Relaxed structures: Fm-3m MgS(100) on F-43m ZnSe(110)

10 cells of MgS(100) on 6 of ZnSe(110), with [021] along [001]; the film is strained by +3.4% and −2.5% in the plane and +0.0% along its normal. The learned potential PET-MAD placed the film on the substrate, for up to three pairs of terminations. DFT then relaxed up to 6 Å on each side of the interface, with the rest of the substrate held and the rest of the film rigid, and the same atoms of each slab alone.

The interface (70 Mg, 70 S, 60 Se and 60 Zn atoms), relaxed in r2SCAN+rVV10:
260
Lattice="0 11.2894 0 -11.9743 0 0 0 0 50.4" pbc="T T F"
Se -7.986 4.357 6.87
Se -3.995 4.357 6.87
Se -0.003 4.357 6.87
Se -7.986 10.001 6.87
Se -3.995 10.001 6.87
Se -0.003 10.001 6.87
Zn -9.983 3.236 7.502
Zn -5.992 3.236 7.502
Zn -2 3.236 7.502
Zn -9.983 8.88 7.502
Zn -5.992 8.88 7.502
Zn -2 8.88 7.502
Zn -7.982 5.633 8.939
Zn -3.991 5.633 8.939
Zn 0.001 5.633 8.939
Zn -7.982 11.277 8.939
Zn -3.991 11.277 8.939
Zn 0.001 11.277 8.939
Se -9.979 1.408 9.04
Se -5.988 1.408 9.04
Se -1.996 1.408 9.04
Se -9.979 7.052 9.04
Se -5.988 7.052 9.04
Se -1.996 7.052 9.04
Zn -9.977 2.833 11.038
Zn -5.986 2.833 11.038
Zn -1.994 2.833 11.038
Se -7.982 4.252 10.995
Se -3.991 4.252 10.995
Se 0 4.252 10.995
Zn -9.977 8.478 11.038
Zn -5.986 8.478 11.038
Zn -1.994 8.478 11.038
Se -7.982 9.897 10.995
Se -3.991 9.897 10.995
Se 0 9.897 10.995
Zn -7.983 0 13.008
Zn -3.991 0 13.008
Zn 0 0 13.008
Se -9.979 1.411 13.008
Se -5.987 1.411 13.008
Se -1.996 1.411 13.008
Zn -7.983 5.645 13.008
Zn -3.991 5.645 13.008
Zn 0 5.645 13.008
Se -9.979 7.056 13.008
Se -5.987 7.056 13.008
Se -1.996 7.056 13.008
Zn -9.979 2.822 15.004
Zn -5.987 2.822 15.004
Zn -1.996 2.822 15.004
Se -7.983 4.234 15.004
Se -3.991 4.234 15.004
Se 0 4.234 15.004
Zn -9.979 8.467 15.004
Zn -5.987 8.467 15.004
Zn -1.996 8.467 15.004
Se -7.983 9.878 15.004
Se -3.991 9.878 15.004
Se 0 9.878 15.004
Zn -7.983 0 16.999
Zn -3.991 0 16.999
Zn 0 0 16.999
Se -9.979 1.411 16.999
Se -5.987 1.411 16.999
Se -1.996 1.411 16.999
Zn -7.983 5.645 16.999
Zn -3.991 5.645 16.999
Zn 0 5.645 16.999
Se -9.979 7.056 16.999
Se -5.987 7.056 16.999
Se -1.996 7.056 16.999
Zn -9.979 2.822 18.995
Zn -5.987 2.822 18.995
Zn -1.996 2.822 18.995
Se -7.983 4.234 18.995
Se -3.991 4.234 18.995
Se 0 4.234 18.995
Zn -9.979 8.467 18.995
Zn -5.987 8.467 18.995
Zn -1.996 8.467 18.995
Se -7.983 9.878 18.995
Se -3.991 9.878 18.995
Se 0 9.878 18.995
Zn -4.019 0.004 20.97
Zn -0.029 0.014 20.95
Se -10.003 1.421 21.01
Se -6.013 1.42 20.994
Se -2.015 1.422 20.978
Zn -11.944 5.629 21.035
Zn -3.949 5.648 20.999
Zn -7.953 5.657 20.965
Se -9.954 7.058 20.975
Se -5.949 7.05 20.975
Se -1.962 7.063 20.999
Zn -8.005 11.287 20.975
Zn -1.893 2.879 22.944
Se -7.98 4.232 22.95
Se -7.958 9.809 22.941
Se -0.063 9.851 22.926
Zn -9.968 2.854 23.019
Zn -5.917 2.887 22.963
Se -3.932 4.236 22.986
Zn -5.98 8.354 23.043
Zn -10.05 8.468 22.968
Se -4.019 9.875 22.981
Se -11.926 4.32 23.112
Zn -2.083 8.402 23.051
Zn -11.728 0.368 24.425
Zn -7.718 0.328 24.457
Zn -3.736 0.45 24.45
Zn -8.219 6.029 24.528
Se -9.718 1.467 25.034
Se -5.76 1.575 25.007
Se -1.726 1.582 24.991
Se -6.142 7 25.031
Se -2.294 7.066 25.035
Se -10.194 7.242 25.018
Zn -4.175 5.504 25.076
Zn -0.22 5.857 25.11
S -4.023 4.544 27.302
S -0.303 5.532 27.556
Mg -5.301 2.205 27.807
S -7.639 3.405 27.848
Mg -2.799 6.891 27.804
Mg -1.637 3.282 27.879
Mg -11.101 7.904 27.889
S -1.558 9.085 27.929
S -9.995 10.157 27.885
S -6.47 11.216 27.934
Mg -8.865 1.136 27.967
S -2.922 1.094 28.026
S -11.269 2.238 28.009
Mg -6.394 5.693 27.973
S -8.731 6.736 28.03
Mg -9.962 4.467 28.075
S -5.152 7.932 28.06
Mg -7.595 8.991 28.093
Mg -0.427 11.287 28.13
Mg -4.024 10.145 28.155
S -2.767 6.712 30.441
Mg -6.432 0.001 30.497
S -8.807 1.131 30.545
Mg -2.856 1.132 30.533
Mg -11.21 2.24 30.529
S -5.221 2.293 30.47
Mg -7.593 3.371 30.464
S -1.673 3.427 30.47
S -6.344 5.607 30.533
Mg -8.794 6.764 30.539
S -11.21 7.86 30.498
Mg -5.19 7.895 30.546
Mg -1.598 9.012 30.486
Mg -9.998 10.146 30.48
S -10.03 4.51 30.571
Mg -4.013 4.512 30.621
Mg -0.42 5.633 30.565
S -7.617 9.02 30.604
S -4.012 10.152 30.63
S -0.424 11.283 30.613
Mg -8.804 1.119 33.133
S -2.817 1.119 33.133
S -11.199 2.248 33.133
Mg -5.212 2.248 33.133
S -7.607 3.377 33.133
Mg -1.62 3.377 33.133
Mg -10.002 4.506 33.133
S -4.015 4.506 33.133
Mg -6.41 5.635 33.133
S -0.422 5.635 33.133
S -8.804 6.763 33.133
Mg -2.817 6.763 33.133
Mg -11.199 7.892 33.133
S -5.212 7.892 33.133
Mg -7.607 9.021 33.133
S -1.62 9.021 33.133
S -10.002 10.15 33.133
Mg -4.015 10.15 33.133
S -6.41 11.279 33.133
Mg -0.422 11.279 33.133
S -8.804 1.119 35.723
Mg -2.817 1.119 35.723
Mg -11.199 2.248 35.723
S -5.212 2.248 35.723
Mg -7.607 3.377 35.723
S -1.62 3.377 35.723
S -10.002 4.506 35.723
Mg -4.015 4.506 35.723
S -6.41 5.635 35.723
Mg -0.422 5.635 35.723
Mg -8.804 6.763 35.723
S -2.817 6.763 35.723
S -11.199 7.892 35.723
Mg -5.212 7.892 35.723
S -7.607 9.021 35.723
Mg -1.62 9.021 35.723
Mg -10.002 10.15 35.723
S -4.015 10.15 35.723
Mg -6.41 11.279 35.723
S -0.422 11.279 35.723
Mg -8.804 1.119 38.312
S -2.817 1.119 38.312
S -11.199 2.248 38.312
Mg -5.212 2.248 38.312
S -7.607 3.377 38.312
Mg -1.62 3.377 38.312
Mg -10.002 4.506 38.312
S -4.015 4.506 38.312
Mg -6.41 5.635 38.312
S -0.422 5.635 38.312
S -8.804 6.763 38.312
Mg -2.817 6.763 38.312
Mg -11.199 7.892 38.312
S -5.212 7.892 38.312
Mg -7.607 9.021 38.312
S -1.62 9.021 38.312
S -10.002 10.15 38.312
Mg -4.015 10.15 38.312
S -6.41 11.279 38.312
Mg -0.422 11.279 38.312
S -8.804 1.116 40.87
Mg -2.815 1.116 40.948
Mg -11.197 2.245 40.948
S -5.212 2.245 40.87
Mg -7.605 3.374 40.948
S -1.62 3.374 40.87
S -10.002 4.503 40.87
Mg -4.013 4.503 40.948
S -6.41 5.631 40.87
Mg -0.42 5.632 40.948
Mg -8.802 6.761 40.948
S -2.817 6.76 40.87
S -11.199 7.889 40.87
Mg -5.21 7.89 40.948
S -7.607 9.018 40.87
Mg -1.618 9.019 40.948
Mg -10 10.148 40.948
S -4.015 10.147 40.87
Mg -6.408 11.277 40.948
S -0.422 11.276 40.87
Mg -8.805 1.117 43.371
Mg -5.213 2.245 43.371
Mg -1.621 3.374 43.371
Mg -10.002 4.503 43.371
Mg -6.41 5.632 43.371
Mg -2.818 6.761 43.371
Mg -11.2 7.89 43.371
Mg -7.608 9.019 43.371
Mg -4.015 10.148 43.371
Mg -0.423 11.277 43.371
S -2.817 1.114 43.555
S -11.199 2.243 43.555
S -7.607 3.372 43.555
S -4.014 4.501 43.555
S -0.422 5.63 43.555
S -8.804 6.759 43.555
S -5.212 7.888 43.555
S -1.62 9.017 43.555
S -10.002 10.146 43.555
S -6.409 11.275 43.555

The strained slab of Fm-3m MgS(100) alone (70 Mg and 70 S atoms), relaxed in r2SCAN+rVV10:
140
Lattice="0 11.2894 0 -11.9743 0 0 0 0 28.8" pbc="T T F"
S -2.813 1.119 6.555
S -11.195 2.248 6.555
S -7.603 3.377 6.555
S -4.011 4.506 6.555
S -0.418 5.635 6.555
S -8.801 6.764 6.555
S -5.208 7.893 6.555
S -1.616 9.022 6.555
S -9.998 10.151 6.555
S -6.406 11.28 6.555
Mg -8.802 1.12 6.742
Mg -5.209 2.249 6.743
Mg -1.617 3.378 6.743
Mg -9.999 4.507 6.743
Mg -6.407 5.636 6.743
Mg -2.814 6.765 6.743
Mg -11.197 7.894 6.743
Mg -7.604 9.023 6.743
Mg -4.012 10.152 6.743
Mg -0.42 11.281 6.743
S -8.8 1.122 9.24
Mg -2.813 1.122 9.176
Mg -11.195 2.251 9.176
S -5.208 2.251 9.24
Mg -7.603 3.38 9.176
S -1.616 3.38 9.24
S -9.998 4.508 9.241
Mg -4.011 4.509 9.176
S -6.406 5.638 9.241
Mg -0.419 5.638 9.176
Mg -8.801 6.766 9.176
S -2.813 6.766 9.24
S -11.195 7.895 9.24
Mg -5.208 7.895 9.176
S -7.603 9.024 9.24
Mg -1.616 9.024 9.176
Mg -9.998 10.153 9.176
S -4.011 10.153 9.24
Mg -6.406 11.282 9.176
S -0.418 11.282 9.24
Mg -8.8 1.126 11.811
S -2.813 1.126 11.811
S -11.195 2.255 11.811
Mg -5.208 2.255 11.811
S -7.603 3.384 11.811
Mg -1.616 3.384 11.811
Mg -9.998 4.513 11.811
S -4.011 4.513 11.811
Mg -6.406 5.642 11.811
S -0.418 5.642 11.811
S -8.8 6.771 11.811
Mg -2.813 6.771 11.811
Mg -11.195 7.899 11.811
S -5.208 7.899 11.811
Mg -7.603 9.028 11.811
S -1.616 9.028 11.811
S -9.998 10.157 11.811
Mg -4.011 10.157 11.811
S -6.406 11.286 11.811
Mg -0.418 11.286 11.811
S -8.8 1.126 14.4
Mg -2.813 1.126 14.4
Mg -11.195 2.255 14.4
S -5.208 2.255 14.4
Mg -7.603 3.384 14.4
S -1.616 3.384 14.4
S -9.998 4.513 14.4
Mg -4.011 4.513 14.4
S -6.406 5.642 14.4
Mg -0.418 5.642 14.4
Mg -8.8 6.771 14.4
S -2.813 6.771 14.4
S -11.195 7.899 14.4
Mg -5.208 7.899 14.4
S -7.603 9.028 14.4
Mg -1.616 9.028 14.4
Mg -9.998 10.157 14.4
S -4.011 10.157 14.4
Mg -6.406 11.286 14.4
S -0.418 11.286 14.4
Mg -8.8 1.126 16.99
S -2.813 1.126 16.99
S -11.195 2.255 16.99
Mg -5.208 2.255 16.99
S -7.603 3.384 16.99
Mg -1.616 3.384 16.99
Mg -9.998 4.513 16.99
S -4.011 4.513 16.99
Mg -6.406 5.642 16.99
S -0.418 5.642 16.99
S -8.8 6.771 16.99
Mg -2.813 6.771 16.99
Mg -11.195 7.899 16.99
S -5.208 7.899 16.99
Mg -7.603 9.028 16.99
S -1.616 9.028 16.99
S -9.998 10.157 16.99
Mg -4.011 10.157 16.99
S -6.406 11.286 16.99
Mg -0.418 11.286 16.99
S -8.8 1.123 19.548
S -5.208 2.252 19.548
S -1.616 3.381 19.548
S -9.998 4.51 19.548
S -6.406 5.638 19.548
S -2.813 6.768 19.548
S -11.195 7.896 19.548
S -7.603 9.025 19.548
S -4.011 10.154 19.548
S -0.418 11.283 19.548
Mg -2.811 1.123 19.626
Mg -11.193 2.252 19.626
Mg -7.601 3.381 19.626
Mg -4.009 4.51 19.626
Mg -0.416 5.639 19.626
Mg -8.798 6.768 19.626
Mg -5.206 7.897 19.626
Mg -1.614 9.026 19.626
Mg -9.996 10.155 19.626
Mg -6.404 11.284 19.626
Mg -8.801 1.124 22.049
Mg -5.209 2.253 22.049
Mg -1.617 3.381 22.049
Mg -9.998 4.511 22.049
Mg -6.406 5.639 22.049
Mg -2.814 6.768 22.049
Mg -11.196 7.897 22.049
Mg -7.604 9.026 22.049
Mg -4.011 10.155 22.049
Mg -0.419 11.284 22.049
S -2.813 1.121 22.233
S -11.195 2.25 22.233
S -7.603 3.379 22.233
S -4.011 4.508 22.233
S -0.418 5.637 22.233
S -8.8 6.766 22.233
S -5.208 7.895 22.233
S -1.616 9.024 22.233
S -9.998 10.153 22.233
S -6.405 11.282 22.233
